Relaxed point defects in InLiMgTe3 (P1)

Each is one defect in a periodic cell, named by the atoms that it adds and removes. Nearby atoms may have rearranged, and its site needn't be the most stable one. Unless it was free, the lattice is the bulk crystal's, which may come from another functional.

One interstitial In atom (In13Li12Mg12Te36, charge +2, atomic moments summing to 0.6 μB), relaxed in r2SCAN:
73
Lattice="13.7215 -0.0076 0.0009 0.001 -0.0007 14.9259 -6.8564 -11.8353 -7.4628" pbc="T T T"
Te -4.557 -9.176 -4.602
Te -0.055 -9.224 -4.641
Te 4.578 -9.208 -4.566
Mg -2.343 -10.604 -3.675
In 6.909 -10.579 -3.729
Li 9.126 -6.572 -3.65
In -0.106 -6.542 -3.658
Li 2.281 -10.573 -3.597
Mg 4.591 -6.607 -3.489
Te -2.354 -10.488 -0.869
Te 2.244 -10.52 -0.909
Te 6.744 -10.478 -0.896
Te 9.086 -6.528 -0.893
Te 2.29 -2.812 -0.944
Te 4.503 -6.583 -0.767
Te -0.062 -6.528 -0.84
Te 6.907 -2.572 -0.835
Te 11.382 -2.581 -0.85
In 0.055 -9.237 0.003
Mg -4.668 -9.148 0.042
In 0.082 -1.468 -0.021
Li 4.415 -9.199 0.067
In 6.765 -5.267 0.054
Mg -2.379 -5.205 0.092
Mg 4.478 -1.471 0.058
Li 9.169 -1.181 0.133
Li 2.268 -5.313 0.164
Te 4.529 -9.261 2.822
Te -4.607 -9.175 2.83
Te 0.008 -1.388 2.833
Te 4.536 -1.369 2.848
Te -0.017 -9.24 2.868
Te -2.368 -5.262 2.887
Te 2.257 -5.268 2.898
Te 6.813 -5.297 2.905
Te 9.138 -1.29 2.853
Mg -2.356 -10.567 3.65
In 6.81 -10.516 3.67
In -0.031 -6.545 3.703
In 6.894 -2.604 3.746
Mg 4.474 -6.674 3.765
Li 9.105 -6.588 3.811
Li 2.284 -2.69 3.808
Mg 11.353 -2.625 3.803
Li 2.313 -10.458 3.894
Te -2.491 -10.638 6.497
Te 6.924 -10.632 6.518
Te 2.282 -2.556 6.524
Te -0.083 -6.581 6.591
Te 4.564 -6.625 6.613
Te 9.099 -6.54 6.589
Te 6.883 -2.581 6.608
Te 11.367 -2.566 6.604
Te 2.22 -10.351 6.685
In -0.251 -9.308 7.402
Li 2.274 -5.085 7.364
Li 4.838 -9.319 7.504
Mg -4.65 -9.153 7.536
Mg -2.355 -5.175 7.54
In 6.8 -5.23 7.542
In 0.005 -1.332 7.452
Mg 4.527 -1.322 7.524
Li 9.131 -1.183 7.624
In 2.574 -7.898 8.55
Te 2.279 -5.396 10.266
Te -2.361 -5.221 10.334
Te 0.007 -1.371 10.3
Te 4.552 -1.385 10.313
Te 6.841 -5.265 10.369
Te 9.142 -1.213 10.379
Li 2.292 -2.643 11.247
In 6.919 -2.568 11.242
Mg 11.357 -2.586 11.277

Te in place of one Li atom (In12Li11Mg12Te37, charge -1), loosely relaxed in r2SCAN:
72
Lattice="13.7215 -0.0076 0.0009 0.001 -0.0007 14.9259 -6.8564 -11.8353 -7.4628" pbc="T T T"
Te -0.004 -9.345 -4.587
Te 4.584 -9.321 -4.596
Te -4.646 -9.118 -4.533
In 6.859 -10.608 -3.76
Mg -2.417 -10.514 -3.694
Li 2.329 -10.621 -3.621
In 0.53 -6.775 -3.589
Mg 4.855 -6.829 -3.461
Te 9.028 -6.59 -0.981
Te 2.242 -10.553 -0.9
Te 6.777 -10.565 -0.886
Te -2.394 -10.534 -0.852
Te 2.228 -2.731 -0.928
Te 6.805 -2.635 -0.866
Te 11.326 -2.644 -0.938
Te -0.037 -6.611 -0.827
Te 4.52 -6.661 -0.74
In 0.034 -9.311 0.045
Mg -2.431 -5.282 -0.036
In -0.029 -1.416 -0.048
Li 4.454 -9.271 0.1
Mg -4.693 -9.147 0.071
Li 2.277 -5.297 0.126
In 6.783 -5.336 0.061
Mg 4.439 -1.401 0.068
Li 9.076 -1.264 0.062
Te 4.479 -9.17 2.848
Te -2.361 -5.285 2.779
Te -0.007 -1.451 2.826
Te 9.122 -1.347 2.821
Te -0.085 -9.268 2.895
Te -4.619 -9.162 2.866
Te 2.207 -5.289 2.868
Te 6.772 -5.268 2.91
Te 4.478 -1.338 2.884
Li 9.098 -6.551 3.733
Mg -2.408 -10.578 3.786
In 6.744 -10.412 3.755
In -0.065 -6.575 3.752
Mg 11.341 -2.68 3.789
In 6.849 -2.576 3.761
Li 2.261 -10.402 3.94
Mg 4.439 -6.607 3.861
Li 2.25 -2.744 3.898
Te 8.993 -6.63 6.483
Te -2.405 -10.545 6.622
Te 2.238 -10.519 6.629
Te 6.745 -10.533 6.62
Te -0.222 -6.56 6.582
Te 4.412 -6.615 6.627
Te 6.812 -2.609 6.617
Te 11.335 -2.619 6.595
Te 2.205 -2.755 6.661
In 0.011 -9.233 7.463
In 6.685 -5.33 7.453
In -0.025 -1.382 7.537
Mg 4.427 -1.38 7.547
Mg -4.695 -9.2 7.618
Li 4.437 -9.194 7.583
Li 9.089 -1.244 7.587
Li 2.17 -5.35 7.676
Mg -2.594 -5.22 7.673
Te -0.84 -4.797 10.018
Te 6.933 -5.247 10.302
Te 10.07 -5.162 10.301
Te 8.98 -1.07 10.329
Te 2.766 -5.424 10.398
Te 4.403 -1.375 10.351
Te -0.134 -1.236 10.389
Li 2.13 -2.834 11.234
Mg 11.112 -2.65 11.159
In 6.821 -2.549 11.187

Te in place of one Li atom (In12Li11Mg12Te37, charge -3), loosely relaxed in r2SCAN:
72
Lattice="13.7215 -0.0076 0.0009 0.001 -0.0007 14.9259 -6.8564 -11.8353 -7.4628" pbc="T T T"
Te 4.48 -9.271 -4.555
Te -0.23 -9.243 -4.61
Te -4.706 -9.142 -4.532
In 6.761 -10.565 -3.767
Mg -2.457 -10.563 -3.72
Li 2.072 -10.52 -3.657
Mg 4.869 -6.643 -3.653
In 1.678 -7.096 -3.257
Te 8.97 -6.559 -0.974
Te -2.483 -10.586 -0.858
Te 2.066 -10.539 -0.911
Te 6.677 -10.54 -0.881
Te 4.396 -6.572 -0.903
Te 2.165 -2.779 -0.892
Te 6.758 -2.632 -0.869
Te 11.267 -2.622 -0.896
Te -0.275 -6.572 -0.841
In -0.077 -1.408 -0.05
In -0.116 -9.181 0.009
Li 4.303 -9.206 -0.03
Mg -4.747 -9.145 0.026
In 6.675 -5.353 0.036
Mg 4.383 -1.409 0.031
Li 2.049 -5.389 0.135
Mg -2.511 -5.266 0.077
Li 9.017 -1.244 0.093
Te -4.74 -9.162 2.843
Te 4.389 -9.185 2.756
Te -0.115 -1.422 2.832
Te -0.126 -9.243 2.882
Te -2.462 -5.262 2.885
Te 2.168 -5.292 2.873
Te 6.731 -5.28 2.903
Te 4.4 -1.391 2.853
Te 9.033 -1.325 2.874
In 6.624 -10.464 3.719
Mg -2.451 -10.445 3.799
In -0.122 -6.567 3.762
Mg 4.411 -6.637 3.826
Li 9.02 -6.578 3.833
Li 2.155 -2.722 3.812
In 6.762 -2.596 3.791
Li 2.199 -10.488 3.881
Mg 11.253 -2.655 3.851
Te 2.136 -2.684 6.543
Te -2.486 -10.544 6.612
Te 2.157 -10.53 6.588
Te 6.693 -10.521 6.603
Te 4.463 -6.711 6.573
Te -0.186 -6.605 6.578
Te 9.015 -6.574 6.574
Te 6.718 -2.642 6.65
Te 11.281 -2.632 6.659
In -0.075 -1.378 7.539
In -0.066 -9.297 7.564
Li 4.353 -9.25 7.617
Mg -4.741 -9.165 7.614
In 6.636 -5.351 7.596
Li 2.175 -5.316 7.58
Mg 4.341 -1.423 7.628
Li 8.997 -1.222 7.597
Mg -2.45 -5.258 7.719
Te 3.449 -4.79 9.905
Te 0.348 -4.994 10.118
Te 9.036 -1.215 10.347
Te -2.565 -5.38 10.435
Te 7.274 -5.329 10.359
Te -0.12 -1.304 10.394
Te 4.468 -1.216 10.411
Li 2.159 -2.83 11.25
Mg 11.199 -2.758 11.171
In 6.8 -2.652 11.158

Te in place of one Li atom (In12Li11Mg12Te37, charge +2, atomic moments summing to 0.6 μB), relaxed in r2SCAN:
72
Lattice="13.7215 -0.0076 0.0009 0.001 -0.0007 14.9259 -6.8564 -11.8353 -7.4628" pbc="T T T"
Te -4.604 -9.185 -4.646
Te -0.059 -9.234 -4.622
Te 4.452 -9.251 -4.25
Mg -2.359 -10.571 -3.702
In 6.922 -10.616 -3.725
Li 9.165 -6.591 -3.658
In 0.013 -6.526 -3.721
Li 2.085 -10.692 -3.584
Mg 4.492 -6.452 -3.523
Te -2.337 -10.525 -0.883
Te 2.3 -10.519 -0.914
Te 6.789 -10.512 -0.893
Te -0.001 -6.566 -0.88
Te 9.149 -6.558 -0.903
Te 2.322 -2.726 -0.909
Te 6.927 -2.568 -0.878
Te 11.474 -2.634 -0.903
Te 4.565 -6.591 -0.792
In 0.104 -1.357 -0.058
In 0.071 -9.259 -0.029
In 6.832 -5.266 0.005
Mg -4.633 -9.172 0.067
Li 4.48 -9.202 0.076
Li 2.307 -5.29 0.098
Mg -2.296 -5.238 0.061
Mg 4.524 -1.422 0.069
Li 9.263 -1.404 0.138
Te 0.017 -9.267 2.838
Te 4.59 -9.278 2.81
Te 2.281 -5.265 2.841
Te 0.024 -1.396 2.814
Te 9.188 -1.344 2.835
Te -4.583 -9.204 2.859
Te -2.317 -5.285 2.853
Te 6.883 -5.292 2.851
Te 4.562 -1.363 2.861
Mg 4.532 -6.667 3.591
Mg -2.318 -10.578 3.676
In 0.015 -6.572 3.671
In 6.916 -2.61 3.727
Li 2.372 -10.486 3.763
In 6.841 -10.533 3.776
Li 9.157 -6.604 3.773
Li 2.306 -2.696 3.807
Mg 11.408 -2.666 3.813
Te 4.523 -6.245 6.433
Te -2.422 -10.6 6.521
Te -0.033 -6.589 6.544
Te 2.291 -2.659 6.537
Te 2.194 -10.542 6.621
Te 6.678 -10.514 6.607
Te 9.14 -6.599 6.553
Te 6.92 -2.572 6.592
Te 11.42 -2.604 6.608
Mg -4.715 -9.24 7.48
In -0.176 -9.231 7.479
Mg -2.309 -5.232 7.518
In 6.927 -5.225 7.521
In 0.06 -1.362 7.476
Mg 4.518 -1.369 7.514
Li 2.171 -5.19 7.568
Li 9.202 -1.212 7.588
Te 3.512 -8.508 8.046
Te -2.318 -5.277 10.307
Te 2.281 -5.256 10.281
Te 6.864 -5.3 10.342
Te 0.051 -1.36 10.321
Te 4.558 -1.39 10.306
Te 9.177 -1.253 10.348
In 6.927 -2.576 11.191
Mg 11.412 -2.635 11.226
Li 2.306 -2.689 11.292

Te in place of one Mg atom (In12Li12Mg11Te37, charge +2), relaxed in r2SCAN:
72
Lattice="13.7215 -0.0076 0.0009 0.001 -0.0007 14.9259 -6.8564 -11.8353 -7.4628" pbc="T T T"
Te 4.434 -9.377 -4.599
Te -0.074 -9.271 -4.64
Te -4.629 -9.179 -4.624
Mg -2.379 -10.574 -3.706
In 6.865 -10.555 -3.667
In -0.165 -6.67 -3.641
Te 4.546 -6.653 -3.637
Li 9.247 -6.619 -3.638
Li 2.093 -10.639 -3.55
Te -2.368 -10.509 -0.883
Te 2.227 -10.533 -0.897
Te 9.097 -6.563 -0.896
Te 2.285 -2.655 -0.907
Te 6.845 -2.574 -0.883
Te 11.387 -2.594 -0.864
Te 6.787 -10.518 -0.849
Te -0.094 -6.577 -0.837
Te 4.455 -6.67 -0.73
In 6.81 -5.237 -0.002
In 0.028 -1.352 -0.016
Li 4.43 -9.38 0.112
In 0.031 -9.28 0.05
Mg -4.637 -9.177 0.106
Mg -2.367 -5.197 0.099
Li 2.157 -5.193 0.065
Mg 4.483 -1.325 0.079
Li 9.134 -1.239 0.079
Te 4.542 -9.183 2.826
Te 2.304 -5.299 2.794
Te 6.804 -5.273 2.828
Te 9.162 -1.299 2.807
Te -0.004 -9.251 2.887
Te -4.596 -9.19 2.882
Te -2.316 -5.266 2.877
Te -0.003 -1.35 2.852
Te 4.508 -1.364 2.868
Mg -2.335 -10.553 3.745
In 6.782 -10.486 3.729
Li 9.122 -6.569 3.747
In 0.03 -6.548 3.712
In 6.897 -2.569 3.7
Li 2.282 -2.744 3.842
Mg 11.364 -2.635 3.802
Li 2.343 -10.483 3.894
Mg 4.502 -6.619 3.87
Te 9.137 -6.561 6.519
Te -2.349 -10.509 6.569
Te 2.287 -10.525 6.619
Te 6.766 -10.504 6.593
Te -0.013 -6.541 6.574
Te 2.281 -2.713 6.597
Te 6.895 -2.551 6.551
Te 11.381 -2.582 6.599
Te 4.558 -6.567 6.65
In 0.051 -9.236 7.412
In 6.832 -5.23 7.374
Mg -4.65 -9.173 7.492
Li 4.466 -9.149 7.457
Li 2.314 -5.297 7.482
Mg -2.32 -5.22 7.473
In 0.036 -1.396 7.472
Mg 4.508 -1.357 7.487
Li 9.139 -1.22 7.563
Te 7.158 -5.122 10.224
Te 2.15 -5.332 10.336
Te -2.302 -5.223 10.284
Te 4.557 -1.352 10.292
Te 0.03 -1.347 10.327
Te 9.208 -1.208 10.303
In 6.952 -2.458 11.194
Li 2.322 -2.62 11.308
Mg 11.387 -2.596 11.269

Te in place of one Mg atom (In12Li12Mg11Te37, charge +1, atomic moments summing to 0.6 μB), loosely relaxed in r2SCAN:
72
Lattice="13.7215 -0.0076 0.0009 0.001 -0.0007 14.9259 -6.8564 -11.8353 -7.4628" pbc="T T T"
Te 4.472 -9.575 -4.697
Te -4.612 -9.189 -4.615
Te -0.04 -9.209 -4.62
Mg -2.34 -10.552 -3.718
In 6.871 -10.597 -3.707
In -0.149 -6.55 -3.71
Li 9.127 -6.591 -3.664
Li 2.151 -10.64 -3.58
Te 4.133 -6.904 -3.472
Te -2.354 -10.502 -0.891
Te 2.249 -10.515 -0.908
Te 6.789 -10.514 -0.872
Te -0.069 -6.554 -0.877
Te 9.108 -6.562 -0.902
Te 2.305 -2.667 -0.898
Te 6.875 -2.574 -0.914
Te 11.405 -2.589 -0.876
Te 4.468 -6.643 -0.608
In 0.045 -9.253 0.02
In 6.817 -5.229 -0.003
In 0.052 -1.364 -0.004
Li 4.443 -9.343 0.137
Mg -4.638 -9.176 0.09
Mg -2.348 -5.203 0.075
Li 2.176 -5.204 0.108
Mg 4.518 -1.339 0.064
Li 9.138 -1.234 0.068
Te 2.301 -5.297 2.834
Te 6.823 -5.276 2.838
Te 9.16 -1.313 2.804
Te -4.592 -9.203 2.873
Te -0.006 -9.226 2.868
Te 4.546 -9.201 2.858
Te -2.322 -5.262 2.861
Te 0.052 -1.418 2.857
Te 4.547 -1.348 2.859
Mg -2.318 -10.548 3.745
In 6.791 -10.497 3.741
Li 9.126 -6.581 3.75
In 0.016 -6.535 3.726
In 6.912 -2.588 3.721
Li 2.331 -2.743 3.84
Mg 11.377 -2.63 3.791
Li 2.322 -10.462 3.9
Mg 4.523 -6.62 3.866
Te 9.129 -6.552 6.521
Te -2.345 -10.507 6.573
Te 2.273 -10.515 6.606
Te 6.781 -10.513 6.599
Te 4.579 -6.561 6.633
Te -0.027 -6.538 6.581
Te 2.297 -2.689 6.586
Te 6.906 -2.55 6.569
Te 11.394 -2.578 6.595
In 0.05 -9.232 7.438
Mg -4.641 -9.16 7.505
Li 4.468 -9.148 7.45
Li 2.326 -5.293 7.461
Mg -2.336 -5.216 7.491
In 6.833 -5.227 7.457
In 0.05 -1.377 7.466
Mg 4.522 -1.347 7.5
Li 9.153 -1.2 7.572
Te -2.406 -5.224 10.295
Te 2.088 -5.176 10.253
Te 6.968 -5.189 10.269
Te 0.041 -1.349 10.323
Te 4.591 -1.334 10.295
Te 9.209 -1.176 10.31
In 6.983 -2.534 11.141
Mg 11.382 -2.588 11.245
Li 2.348 -2.585 11.315

Te in place of one In atom (In11Li12Mg12Te37, charge +3), relaxed in r2SCAN:
72
Lattice="13.7215 -0.0076 0.0009 0.001 -0.0007 14.9259 -6.8564 -11.8353 -7.4628" pbc="T T T"
Te 4.805 -9.106 -4.689
Te -4.382 -9.244 -4.595
Li 2.854 -10.786 -4.077
In 6.969 -10.516 -3.751
Te 0.396 -9.427 -3.728
Li 9.153 -6.637 -3.674
Mg 4.585 -6.567 -3.582
Mg -2.236 -10.625 -3.476
In 0.136 -6.501 -3.453
Te 1.695 -10.192 -1.376
Te 2.312 -2.465 -0.957
Te 6.688 -10.54 -0.916
Te 9.065 -6.546 -0.914
Te 6.904 -2.603 -0.917
Te 11.355 -2.448 -0.931
Te 4.437 -6.504 -0.837
Te -2.577 -10.548 -0.711
Te -0.12 -6.316 -0.656
Li 4.475 -9.075 -0.049
In 6.741 -5.282 -0.001
In 0.016 -1.286 0.003
Mg -4.848 -9.11 0.136
In -0.377 -9.007 0.101
Mg -2.52 -5.043 0.081
Li 2.328 -5.05 0.113
Mg 4.601 -1.428 0.139
Li 9.076 -1.273 0.127
Te 4.495 -9.256 2.723
Te 6.834 -5.328 2.843
Te 2.332 -5.241 2.848
Te 9.196 -1.494 2.82
Te 0.054 -1.355 2.843
Te 0.001 -9.272 2.861
Te -4.664 -9.175 2.913
Te -2.377 -5.302 2.869
Te 4.601 -1.331 2.906
In 0.026 -6.516 3.501
Mg -2.382 -10.593 3.557
Li 2.337 -10.58 3.709
In 6.732 -10.537 3.707
Mg 4.525 -6.679 3.782
Li 2.314 -2.677 3.812
In 6.892 -2.679 3.768
Mg 11.47 -2.691 3.812
Li 9.096 -6.587 3.85
Te -2.378 -10.576 6.473
Te -0.033 -6.549 6.46
Te 2.229 -2.762 6.544
Te 6.723 -10.452 6.564
Te 2.065 -10.411 6.555
Te 4.513 -6.571 6.551
Te 9.138 -6.562 6.603
Te 11.449 -2.669 6.604
Te 6.842 -2.625 6.601
Te -0.123 -9.156 7.511
Li 4.495 -9.073 7.546
In 6.764 -5.324 7.486
Mg 4.449 -1.469 7.547
In 0.06 -1.365 7.483
Li 9.133 -1.399 7.461
Mg -4.7 -9.154 7.564
Li 2.343 -5.311 7.614
Mg -2.357 -5.246 7.635
Te 9.19 -1.302 10.222
Te 2.315 -5.327 10.335
Te 6.902 -5.294 10.319
Te 0.034 -1.379 10.32
Te 4.539 -1.42 10.325
Te -2.224 -5.416 10.405
In 6.938 -2.606 11.144
Mg 11.402 -2.693 11.187
Li 2.286 -2.742 11.251

Te in place of one In atom (In11Li12Mg12Te37, charge +2, atomic moments summing to 0.6 μB), relaxed in r2SCAN:
72
Lattice="13.7215 -0.0076 0.0009 0.001 -0.0007 14.9259 -6.8564 -11.8353 -7.4628" pbc="T T T"
Te 4.82 -9.096 -4.683
Te -4.394 -9.239 -4.594
Li 2.853 -10.78 -4.118
Te 0.422 -9.43 -3.874
In 6.971 -10.517 -3.736
Li 9.156 -6.63 -3.678
Mg 4.577 -6.56 -3.583
Mg -2.201 -10.613 -3.548
In 0.129 -6.53 -3.516
Te 1.708 -10.216 -1.402
Te 6.687 -10.533 -0.901
Te 9.066 -6.538 -0.909
Te 2.241 -2.644 -0.926
Te 6.866 -2.598 -0.913
Te 11.334 -2.481 -0.918
Te -2.553 -10.523 -0.764
Te 4.453 -6.538 -0.836
Te -0.124 -6.36 -0.705
Li 4.406 -9.127 -0.066
In 6.736 -5.276 0.004
In 0.012 -1.322 -0.014
Mg -4.827 -9.116 0.12
In -0.334 -9.033 0.11
Li 2.294 -5.171 0.13
Mg -2.492 -5.071 0.094
Mg 4.497 -1.456 0.09
Li 9.06 -1.259 0.114
Te 4.472 -9.26 2.723
Te 6.828 -5.332 2.849
Te 2.32 -5.249 2.843
Te 9.197 -1.504 2.814
Te 0.047 -1.353 2.841
Te -0.018 -9.263 2.892
Te -4.666 -9.18 2.893
Te -2.35 -5.307 2.882
Te 4.591 -1.344 2.879
In 0.039 -6.513 3.637
Mg -2.402 -10.592 3.666
In 6.721 -10.521 3.702
Li 2.323 -10.573 3.82
Mg 4.507 -6.677 3.779
Li 9.108 -6.589 3.842
Li 2.316 -2.684 3.81
In 6.884 -2.672 3.758
Mg 11.466 -2.696 3.82
Te -2.535 -10.67 6.496
Te 0.074 -6.383 6.534
Te 2.262 -2.706 6.545
Te 6.704 -10.48 6.561
Te 2.186 -10.426 6.646
Te 4.537 -6.572 6.551
Te 9.146 -6.563 6.604
Te 6.852 -2.61 6.595
Te 11.426 -2.623 6.614
Te -0.082 -9.12 7.445
Mg -4.71 -9.181 7.549
In 6.781 -5.311 7.479
In 0.062 -1.364 7.489
Mg 4.475 -1.41 7.538
Li 9.123 -1.311 7.458
Li 4.498 -9.08 7.551
Mg -2.326 -5.231 7.601
Li 2.413 -5.239 7.619
Te 9.186 -1.284 10.232
Te 2.321 -5.302 10.337
Te 6.896 -5.28 10.319
Te 0.032 -1.371 10.328
Te 4.546 -1.398 10.315
Te -2.232 -5.394 10.386
Mg 11.395 -2.684 11.2
In 6.936 -2.59 11.151
Li 2.298 -2.723 11.273

Li in place of one Te atom (In12Li13Mg12Te35, charge +3), relaxed in r2SCAN:
72
Lattice="13.7215 -0.0076 0.0009 0.001 -0.0007 14.9259 -6.8564 -11.8353 -7.4628" pbc="T T T"
Li 2.268 -10.585 -5.387
Te -0.026 -9.208 -4.555
Te -4.563 -9.111 -4.619
Te 4.487 -9.303 -4.356
In 6.927 -10.499 -3.784
In -0.016 -6.483 -3.833
Mg -2.339 -10.524 -3.744
Mg 4.481 -6.587 -3.573
Li 9.101 -6.525 -3.626
Li 3.99 -11.649 -2.789
Te -2.455 -10.551 -0.867
Te 6.751 -10.578 -0.909
Te 0.01 -6.457 -0.91
Te 9.099 -6.537 -0.863
Te 2.275 -2.71 -0.861
Te 4.481 -6.53 -0.816
Te 6.877 -2.573 -0.813
Te 11.384 -2.523 -0.839
In 6.753 -5.251 0.05
Mg -2.353 -5.139 0.031
In 0.07 -1.329 -0.014
Mg -4.769 -9.141 0.104
Mg 4.482 -1.37 0.084
Li 2.326 -5.221 0.232
Li 9.125 -1.271 0.156
Li 4.903 -8.922 0.273
In -0.745 -8.771 0.315
Te -2.319 -5.439 2.818
Te -0.004 -9.265 2.915
Te -4.643 -9.199 2.885
Te 4.48 -9.231 2.887
Te 2.315 -5.261 2.929
Te 6.824 -5.281 2.898
Te 0.027 -1.356 2.854
Te 4.552 -1.325 2.89
Te 9.208 -1.36 2.98
Mg 11.47 -2.842 3.669
Mg -2.392 -10.558 3.807
In 6.749 -10.501 3.779
Li 9.085 -6.597 3.82
In 0.067 -6.524 3.808
In 6.852 -2.62 3.797
Mg 4.517 -6.64 3.922
Li 2.303 -2.677 3.852
Li 2.425 -10.619 4.049
Te 11.48 -2.515 6.487
Te -2.41 -10.514 6.614
Te 6.737 -10.475 6.632
Te -0.058 -6.49 6.639
Te 9.088 -6.486 6.571
Te 2.337 -2.676 6.584
Te 6.846 -2.577 6.638
Te 4.507 -6.632 6.69
Te 2.205 -10.471 6.773
In -0.098 -9.169 7.499
Mg -4.682 -9.111 7.497
In 6.73 -5.29 7.521
Mg -2.374 -5.162 7.515
Li 2.311 -5.258 7.57
In 0.133 -1.393 7.555
Li 4.48 -9.155 7.718
Mg 4.504 -1.4 7.664
Li 9.2 -1.809 7.771
Te 2.288 -5.25 10.316
Te -2.375 -5.228 10.314
Te 6.81 -5.286 10.366
Te 0.009 -1.351 10.378
Te 4.52 -1.356 10.421
Te 9.122 -1.265 10.369
Li 2.268 -2.707 11.342
In 6.879 -2.609 11.265
Mg 11.361 -2.611 11.287

Li in place of one Te atom (In12Li13Mg12Te35, charge -1), relaxed in r2SCAN:
72
Lattice="13.7215 -0.0076 0.0009 0.001 -0.0007 14.9259 -6.8564 -11.8353 -7.4628" pbc="T T T"
Li 2.265 -10.511 -5.226
Te -4.568 -9.253 -4.643
Te 4.501 -9.115 -4.64
Te -0.096 -9.208 -4.542
Mg 4.268 -6.562 -3.663
Li 9.235 -6.643 -3.728
Mg -2.418 -10.53 -3.604
In -0.033 -6.506 -3.617
Li 5.287 -11.274 -3.263
In 6.867 -8.372 -2.903
Te 9.124 -6.582 -0.856
Te 6.822 -2.592 -0.853
Te 6.694 -10.63 -0.816
Te -2.338 -10.519 -0.815
Te -0.046 -6.746 -0.837
Te 4.383 -6.538 -0.829
Te 2.21 -2.675 -0.802
Te 11.348 -2.648 -0.787
In 0.642 -9.742 -0.228
In 6.734 -5.302 -0.024
Mg -4.689 -9.288 0.053
Mg -2.249 -5.309 0.075
Li 2.108 -5.259 0.133
Mg 4.436 -1.361 0.11
In -0.029 -1.379 0.175
Li 4.858 -8.971 0.331
Li 9.106 -1.359 0.257
Te 6.8 -5.28 2.848
Te 0.015 -9.337 2.854
Te -4.664 -9.246 2.87
Te -2.361 -5.462 2.869
Te 2.22 -5.291 2.875
Te -0.044 -1.3 2.941
Te 4.525 -1.344 2.902
Te 4.418 -9.252 2.964
Te 9.234 -1.347 3.046
Mg -2.319 -10.531 3.728
In 0.014 -6.704 3.728
Mg 11.521 -2.846 3.711
In 6.87 -2.586 3.749
In 6.73 -10.522 3.805
Mg 4.458 -6.6 3.834
Li 9.05 -6.643 3.804
Li 2.169 -2.699 3.829
Li 2.201 -10.541 4.089
Te -2.447 -10.547 6.566
Te 6.717 -10.536 6.64
Te -0.082 -6.585 6.602
Te 4.484 -6.56 6.604
Te 9.044 -6.548 6.58
Te 2.235 -2.768 6.597
Te 11.403 -2.673 6.56
Te 6.801 -2.562 6.615
Te 2.164 -10.575 6.843
In -0.134 -9.238 7.536
In 6.716 -5.266 7.51
Mg 4.386 -1.321 7.502
Mg -4.714 -9.172 7.589
Li 4.442 -9.128 7.561
Mg -2.377 -5.268 7.553
Li 2.239 -5.326 7.585
Li 9.158 -1.532 7.639
In 0.027 -1.437 7.572
Te -2.345 -5.21 10.342
Te 2.139 -5.134 10.304
Te 4.48 -1.357 10.332
Te 6.776 -5.286 10.364
Te -0.041 -1.378 10.436
Te 9.115 -1.246 10.352
In 6.844 -2.576 11.202
Mg 11.321 -2.619 11.343
Li 2.242 -2.638 11.411

Li in place of one Te atom (In12Li13Mg12Te35, charge +2, atomic moments summing to 0.6 μB), relaxed in r2SCAN:
72
Lattice="13.7215 -0.0076 0.0009 0.001 -0.0007 14.9259 -6.8564 -11.8353 -7.4628" pbc="T T T"
Li 2.239 -10.572 -5.362
Te -0.05 -9.183 -4.56
Te -4.566 -9.115 -4.61
Te 4.487 -9.304 -4.357
In 6.921 -10.506 -3.779
Mg -2.335 -10.539 -3.716
In -0.001 -6.467 -3.743
Mg 4.481 -6.584 -3.57
Li 9.135 -6.518 -3.612
Li 3.945 -11.624 -2.743
Te -2.439 -10.628 -0.927
Te 6.701 -10.585 -0.909
Te 0.044 -6.506 -0.915
Te 2.291 -2.702 -0.877
Te 9.131 -6.553 -0.85
Te 4.494 -6.496 -0.812
Te 6.894 -2.577 -0.835
Te 11.382 -2.49 -0.834
Mg -4.7 -9.237 0.016
In 6.793 -5.258 0.034
Mg -2.247 -5.138 -0.034
In 0.088 -1.325 -0.026
Mg 4.501 -1.377 0.072
Li 2.277 -5.223 0.216
Li 9.118 -1.253 0.163
Li 4.902 -8.88 0.29
In -1.411 -8.435 0.627
Te -4.577 -9.23 2.831
Te -2.264 -5.423 2.791
Te 0.044 -1.354 2.845
Te 0.081 -9.297 2.934
Te 4.512 -9.244 2.897
Te 2.314 -5.27 2.931
Te 6.852 -5.292 2.891
Te 4.562 -1.339 2.871
Te 9.211 -1.361 2.986
Mg 11.485 -2.838 3.669
Mg -2.284 -10.535 3.821
In 6.811 -10.482 3.762
In 0.094 -6.61 3.823
Li 9.138 -6.614 3.768
In 6.854 -2.63 3.794
Mg 4.526 -6.636 3.891
Li 2.315 -2.692 3.851
Li 2.406 -10.589 4.061
Te 9.097 -6.496 6.546
Te 11.441 -2.517 6.491
Te -2.407 -10.52 6.627
Te 6.762 -10.468 6.624
Te 2.29 -2.729 6.587
Te 6.802 -2.596 6.634
Te 4.516 -6.657 6.666
Te -0.059 -6.48 6.653
Te 2.206 -10.464 6.796
In -0.102 -9.153 7.513
Mg -4.668 -9.111 7.512
In 6.731 -5.306 7.503
Mg -2.376 -5.167 7.524
In 0.106 -1.406 7.546
Li 2.317 -5.3 7.573
Mg 4.441 -1.376 7.625
Li 4.485 -9.171 7.722
Li 9.148 -1.831 7.78
Te 2.297 -5.263 10.301
Te -2.352 -5.209 10.317
Te 6.823 -5.299 10.354
Te 0.018 -1.347 10.373
Te 4.528 -1.342 10.401
Te 9.128 -1.252 10.368
In 6.878 -2.607 11.236
Li 2.291 -2.717 11.316
Mg 11.365 -2.596 11.292
